Relaxed point defects in Hf3Ge (P42/n)

Each is one defect in a periodic cell, named by the atoms that it adds and removes. Nearby atoms may have rearranged, and its site needn't be the most stable one. Unless it was free, the lattice is the bulk crystal's, which may come from another functional.

One interstitial H atom (Ge16HHf48), relaxed in PBEsol with the lattice free:
65
Lattice="-0.002 -0.0023 10.733 10.8574 -0.0003 5.3646 -0.0001 10.8426 5.3643" pbc="T T T"
Hf 3.01 1.193 2.533
Ge 0.503 2.263 2.888
Hf 5.799 0.747 4.065
Ge 3.161 0.494 5.181
Ge 2.274 4.924 5.18
Hf 1.192 2.417 5.534
Hf 4.238 3.002 5.544
Hf 3.605 6.977 6.564
Hf 1.827 9.294 6.575
Hf 10.108 0.364 6.744
Hf 6.184 5.051 6.742
Hf 0.367 6.16 6.69
Hf 6.989 1.816 6.873
Hf 9.303 3.597 6.868
Hf 3.009 1.185 7.9
Hf 2.423 4.228 7.9
Ge 5.929 7.695 7.855
Hf 8.435 6.608 8.21
Ge 0.502 2.262 8.254
Ge 4.933 3.156 8.266
Hf 1.56 7.242 9.249
Hf 3.873 9.019 9.24
Hf 5.781 0.711 9.402
Hf 10.493 4.678 9.419
Hf 4.665 5.808 9.353
Hf 0.753 10.47 9.366
Hf 9.037 1.545 9.53
Hf 7.292 3.891 9.467
Ge 3.154 0.5 10.548
Ge 2.268 4.917 10.544
Hf 6.617 7.833 10.578
Hf 9.671 8.419 10.579
Hf 1.168 2.413 10.906
Hf 4.223 3 10.907
Ge 8.585 5.909 10.932
Ge 7.699 10.34 10.929
H 6.212 3.309 11.111
Hf 3.605 6.966 11.939
Hf 1.824 9.285 11.933
Hf 10.107 0.37 12.107
Hf 6.164 5.06 12.11
Hf 0.371 6.167 12.056
Hf 5.063 10.093 12.055
Hf 9.316 3.594 12.235
Hf 7.008 1.798 12.277
Ge 5.93 7.684 13.228
Ge 10.362 8.571 13.226
Hf 2.423 4.23 13.263
Ge 4.929 3.155 13.637
Hf 8.436 6.602 13.576
Hf 7.853 9.65 13.573
Hf 1.556 7.247 14.62
Hf 3.878 9.018 14.619
Hf 4.683 5.789 14.737
Hf 0.744 10.473 14.737
Hf 10.493 4.679 14.785
Hf 9.035 1.547 14.905
Hf 7.262 3.866 14.899
Hf 6.62 7.839 15.945
Hf 9.67 8.423 15.946
Ge 8.59 5.916 16.297
Ge 7.697 10.347 16.29
Hf 5.062 10.107 17.418
Ge 10.359 8.575 18.593
Hf 7.851 9.657 18.941
